Relaxed point defects in Hf4ZnN2 (Cmcm)

Each is one defect in a periodic cell, named by the atoms that it adds and removes. Nearby atoms may have rearranged, and its site needn't be the most stable one. Unless it was free, the lattice is the bulk crystal's, which may come from another functional.

Cu in place of one Hf atom (CuHf39N20Zn10), relaxed in r2SCAN:
70
Lattice="-8.258 -5.5211 0 16.516 0 0 0 0 11.4125" pbc="T T T"
Hf 6.607 -0.008 0
Hf 9.909 -0.008 0
N -1.65 -1.463 0.693
N 1.65 -1.463 0.693
N 4.95 -1.481 0.693
N 8.258 -1.509 0.678
N 11.566 -1.481 0.693
Hf -3.299 -2.898 1.22
Hf 0 -2.899 1.219
Hf 3.299 -2.898 1.22
Hf 6.601 -2.911 1.221
Hf 9.915 -2.911 1.221
Hf 8.258 -0.875 2.824
Hf 1.651 -0.847 2.848
Hf 14.866 -0.847 2.848
Zn -4.972 -4.283 2.886
Zn -1.643 -4.312 2.857
Zn 1.643 -4.312 2.857
Zn 4.972 -4.283 2.886
Zn 8.258 -4.272 2.88
Hf 4.96 -0.871 2.856
Hf 11.556 -0.871 2.856
Hf -3.305 -2.895 4.483
Hf 0 -2.878 4.471
Hf 3.305 -2.895 4.483
Hf 6.665 -2.907 4.588
Hf 9.851 -2.907 4.588
N -1.66 -1.467 5.01
N 1.66 -1.467 5.01
N 4.993 -1.491 5.03
N 8.258 -1.459 5.021
N 11.523 -1.491 5.03
Hf -1.644 -5.517 5.7
Hf 1.644 -5.517 5.7
Hf 8.258 -5.501 5.73
Hf 3.344 -0.04 5.685
Hf 13.172 -0.04 5.685
N -3.294 -4.068 6.406
N 0 -4.067 6.404
N 3.294 -4.068 6.406
N 6.503 -4.129 6.366
N 10.013 -4.129 6.366
Hf 4.925 -2.658 6.941
Hf 11.591 -2.658 6.941
Hf -1.639 -2.639 6.924
Hf 1.639 -2.639 6.924
Cu 8.258 -2.145 7.069
Hf -6.65 -4.594 8.484
Hf 6.65 -4.594 8.484
Zn 6.594 -1.269 8.529
Zn 9.922 -1.269 8.529
Hf -3.271 -4.693 8.565
Hf 0 -4.693 8.573
Hf 3.271 -4.693 8.565
Zn 0 -1.19 8.564
Zn 3.26 -1.199 8.558
Zn 13.256 -1.199 8.558
Hf -1.644 -2.639 10.189
Hf 1.644 -2.639 10.189
Hf 4.946 -2.633 10.177
Hf 8.258 -2.608 10.167
Hf 11.57 -2.633 10.177
N -3.303 -4.062 10.712
N 0 -4.063 10.711
N 3.303 -4.062 10.712
N 6.607 -4.039 10.714
N 9.909 -4.039 10.714
Hf 8.258 -5.519 11.375
Hf 3.297 -0.005 11.395
Hf 13.219 -0.005 11.395

Cu in place of one Zn atom (CuHf40N20Zn9), relaxed in r2SCAN:
70
Lattice="-8.258 -5.5211 0 16.516 0 0 0 0 11.4125" pbc="T T T"
Hf 6.611 0 0.006
Hf 9.913 -0.001 0.007
N -1.646 -1.458 0.702
N 1.653 -1.458 0.702
N 4.96 -1.476 0.703
N 8.261 -1.473 0.699
N 11.563 -1.475 0.702
Hf -3.289 -2.879 1.225
Hf 0.004 -2.882 1.225
Hf 3.296 -2.879 1.226
Hf 6.628 -2.916 1.234
Hf 9.895 -2.915 1.234
Zn -4.931 -4.29 2.854
Zn -1.646 -4.3 2.855
Zn 1.653 -4.3 2.855
Zn 4.938 -4.291 2.855
Cu 8.262 -4.25 2.855
Hf 4.97 -0.862 2.854
Hf 8.262 -0.857 2.854
Hf 11.553 -0.862 2.854
Hf 1.618 -0.803 2.854
Hf 14.905 -0.803 2.854
Hf -3.289 -2.878 4.483
Hf 0.004 -2.881 4.485
Hf 3.295 -2.879 4.483
Hf 6.628 -2.915 4.475
Hf 9.895 -2.915 4.475
N -1.646 -1.458 5.007
N 1.653 -1.458 5.007
N 4.96 -1.475 5.006
N 8.261 -1.473 5.01
N 11.563 -1.475 5.006
Hf -4.951 -5.518 5.711
Hf 4.958 -5.517 5.711
Hf 0.003 -0.002 5.724
Hf 6.611 0 5.702
Hf 9.913 0 5.702
N -3.299 -4.051 6.401
N 0.004 -4.056 6.404
N 3.306 -4.051 6.401
N 6.607 -4.048 6.403
N 9.916 -4.048 6.404
Hf -1.645 -2.631 6.929
Hf 1.653 -2.631 6.929
Hf 4.958 -2.627 6.922
Hf 8.262 -2.625 6.929
Hf 11.565 -2.628 6.922
Hf -6.601 -4.664 8.561
Hf -3.301 -4.668 8.56
Hf 0.003 -4.677 8.56
Hf 3.308 -4.667 8.56
Hf 6.608 -4.664 8.561
Zn 0.004 -1.22 8.561
Zn 3.307 -1.226 8.561
Zn 6.603 -1.23 8.561
Zn 9.92 -1.23 8.561
Zn 13.215 -1.226 8.561
Hf -1.645 -2.631 10.192
Hf 1.653 -2.631 10.192
Hf 4.958 -2.628 10.199
Hf 8.262 -2.625 10.193
Hf 11.565 -2.628 10.199
N -3.298 -4.052 10.721
N 0.004 -4.057 10.717
N 3.306 -4.051 10.721
N 6.607 -4.048 10.718
N 9.916 -4.048 10.718
Hf -4.951 -5.518 11.41
Hf 4.958 -5.518 11.41
Hf 0.004 -0.002 11.398

Cu in place of one N atom (CuHf40N19Zn10), relaxed in r2SCAN:
70
Lattice="-8.258 -5.5211 0 16.516 0 0 0 0 11.4125" pbc="T T T"
Hf 0.004 -0.005 0.011
N -1.644 -1.472 0.697
N 1.652 -1.472 0.697
N 4.919 -1.466 0.69
N 11.605 -1.466 0.69
Cu 8.262 -1.335 0.737
Hf 6.476 -2.997 1.243
Hf 10.047 -2.997 1.243
Hf -3.29 -2.879 1.217
Hf 0.004 -2.922 1.218
Hf 3.297 -2.879 1.217
Zn -1.683 -4.273 2.849
Zn 1.69 -4.273 2.849
Zn -4.892 -4.33 2.9
Zn 4.899 -4.33 2.901
Zn 8.261 -4.267 2.852
Hf 4.994 -0.865 2.852
Hf 11.529 -0.865 2.852
Hf 1.641 -0.841 2.856
Hf 14.882 -0.841 2.856
Hf 8.261 -0.791 3.091
Hf -3.299 -2.873 4.49
Hf 0.004 -2.92 4.473
Hf 3.306 -2.873 4.49
Hf 6.6 -2.92 4.509
Hf 9.923 -2.92 4.508
N -1.648 -1.47 5.011
N 1.656 -1.47 5.011
N 4.95 -1.472 5.019
N 11.573 -1.472 5.019
N 8.261 -1.515 5.102
Hf 0.004 -0.026 5.714
Hf 3.309 -0.002 5.704
Hf 6.597 -0.006 5.724
Hf 9.927 -0.006 5.724
Hf 13.214 -0.002 5.704
N 6.616 -4.068 6.42
N 9.907 -4.068 6.42
N -3.301 -4.043 6.394
N 0.004 -4.039 6.418
N 3.308 -4.043 6.394
Hf -1.645 -2.628 6.922
Hf 1.652 -2.628 6.922
Hf 4.969 -2.631 6.932
Hf 11.554 -2.63 6.932
Hf 8.262 -2.648 6.963
Hf -3.316 -4.65 8.54
Hf 3.323 -4.65 8.54
Zn 0.004 -1.225 8.536
Zn 3.325 -1.234 8.543
Zn 6.613 -1.192 8.545
Zn 9.91 -1.192 8.545
Zn 13.198 -1.234 8.543
Hf -6.583 -4.704 8.556
Hf 0.004 -4.654 8.563
Hf 6.59 -4.704 8.556
Hf 8.262 -2.743 10.108
Hf -1.64 -2.593 10.176
Hf 1.647 -2.593 10.176
Hf 4.977 -2.606 10.181
Hf 11.546 -2.606 10.181
N 6.597 -4.079 10.711
N 9.926 -4.08 10.71
N -3.336 -4.003 10.688
N 0.004 -4.009 10.688
N 3.343 -4.004 10.688
Hf -1.82 -5.42 11.321
Hf 1.827 -5.42 11.321
Hf 3.289 -0.002 11.398
Hf 13.235 -0.002 11.398

O in place of one N atom (Hf40N19OZn10), relaxed in r2SCAN:
70
Lattice="-8.258 -5.5211 0 16.516 0 0 0 0 11.4125" pbc="T T T"
Hf -4.962 -5.518 0.002
Hf 4.962 -5.518 0.002
Hf 8.258 -5.519 0.007
N -1.651 -1.471 0.699
N 1.651 -1.471 0.699
N 4.957 -1.46 0.699
N 11.559 -1.46 0.699
O 8.258 -1.448 0.727
Hf -3.308 -2.888 1.221
Hf 0 -2.896 1.22
Hf 3.308 -2.888 1.221
Hf 6.592 -2.915 1.221
Hf 9.924 -2.915 1.221
Zn -1.65 -4.299 2.848
Zn 1.65 -4.299 2.848
Zn 8.258 -4.295 2.846
Zn -4.953 -4.298 2.853
Zn 4.953 -4.298 2.853
Hf 1.651 -0.852 2.85
Hf 4.958 -0.852 2.854
Hf 8.258 -0.853 2.889
Hf 11.558 -0.852 2.854
Hf 14.865 -0.852 2.85
Hf -3.3 -2.892 4.483
Hf 0 -2.896 4.482
Hf 3.3 -2.892 4.483
Hf 6.605 -2.896 4.482
Hf 9.911 -2.896 4.482
N -1.651 -1.469 5.006
N 1.651 -1.469 5.006
N 4.954 -1.473 5.007
N 8.258 -1.473 5.009
N 11.562 -1.473 5.007
Hf 0 0 5.703
Hf 3.304 0 5.704
Hf 6.606 0 5.71
Hf 9.91 0 5.71
Hf 13.212 0 5.704
N -3.304 -4.05 6.402
N 0 -4.051 6.407
N 3.304 -4.05 6.402
N 6.608 -4.051 6.407
N 9.908 -4.051 6.407
Hf -1.651 -2.629 6.926
Hf 1.651 -2.629 6.926
Hf 4.956 -2.628 6.927
Hf 8.258 -2.628 6.935
Hf 11.56 -2.628 6.927
Hf -6.607 -4.669 8.561
Hf -3.304 -4.667 8.555
Hf 0 -4.669 8.566
Hf 3.304 -4.667 8.555
Hf 6.607 -4.669 8.561
Zn 0 -1.224 8.555
Zn 3.302 -1.225 8.555
Zn 6.606 -1.224 8.567
Zn 9.91 -1.224 8.567
Zn 13.214 -1.225 8.555
Hf 8.258 -2.655 10.183
Hf -1.648 -2.621 10.19
Hf 1.648 -2.621 10.19
Hf 4.95 -2.629 10.192
Hf 11.566 -2.629 10.192
N -3.305 -4.055 10.713
N 0 -4.068 10.723
N 3.305 -4.055 10.713
N 6.602 -4.062 10.712
N 9.915 -4.062 10.712
Hf -1.702 -5.488 11.392
Hf 1.702 -5.488 11.392

One N vacancy (Hf40N19Zn10), relaxed in r2SCAN:
69
Lattice="-8.258 -5.5211 0 16.516 0 0 0 0 11.4125" pbc="T T T"
Hf 8.258 -5.507 0.006
N -1.648 -1.466 0.702
N 1.648 -1.466 0.702
N 4.93 -1.455 0.694
N 11.586 -1.455 0.694
Hf -3.303 -2.884 1.221
Hf 0 -2.908 1.221
Hf 3.303 -2.884 1.221
Hf 6.577 -2.921 1.22
Hf 9.939 -2.921 1.22
Zn -1.647 -4.295 2.849
Zn 1.647 -4.295 2.849
Zn 8.258 -4.287 2.847
Hf 4.975 -0.852 2.841
Hf 11.541 -0.852 2.841
Zn -4.945 -4.304 2.851
Zn 4.945 -4.304 2.851
Hf 8.258 -0.858 2.912
Hf 1.643 -0.848 2.853
Hf 14.873 -0.848 2.853
Hf -3.3 -2.887 4.48
Hf 0 -2.898 4.481
Hf 3.3 -2.887 4.48
Hf 6.602 -2.907 4.493
Hf 9.914 -2.907 4.493
N -1.654 -1.47 5.012
N 1.654 -1.47 5.012
N 4.951 -1.476 5.008
N 8.258 -1.49 5.024
N 11.565 -1.476 5.008
Hf 0 -0.009 5.709
Hf 3.307 -0.002 5.705
Hf 6.605 -0.007 5.708
Hf 9.911 -0.007 5.708
Hf 13.209 -0.002 5.705
N 6.608 -4.052 6.411
N 9.908 -4.052 6.411
N -3.302 -4.049 6.398
N 0 -4.05 6.41
N 3.302 -4.049 6.398
Hf -1.65 -2.635 6.927
Hf 1.65 -2.635 6.927
Hf 4.954 -2.629 6.93
Hf 8.258 -2.631 6.946
Hf 11.562 -2.629 6.93
Hf -6.605 -4.669 8.57
Hf -3.31 -4.662 8.558
Hf 0 -4.671 8.573
Hf 3.31 -4.662 8.558
Hf 6.605 -4.669 8.57
Zn 0 -1.224 8.554
Zn 3.301 -1.227 8.556
Zn 6.602 -1.213 8.553
Zn 9.914 -1.213 8.553
Zn 13.215 -1.227 8.556
Hf -1.643 -2.617 10.195
Hf 1.643 -2.617 10.195
Hf 4.962 -2.614 10.199
Hf 8.258 -2.644 10.197
Hf 11.554 -2.614 10.199
N 0 -4.08 10.732
N 6.596 -4.074 10.713
N 9.92 -4.074 10.713
N -3.311 -4.045 10.711
N 3.311 -4.045 10.711
Hf -4.964 -5.516 11.411
Hf -1.728 -5.483 11.384
Hf 1.728 -5.483 11.384
Hf 4.964 -5.516 11.411
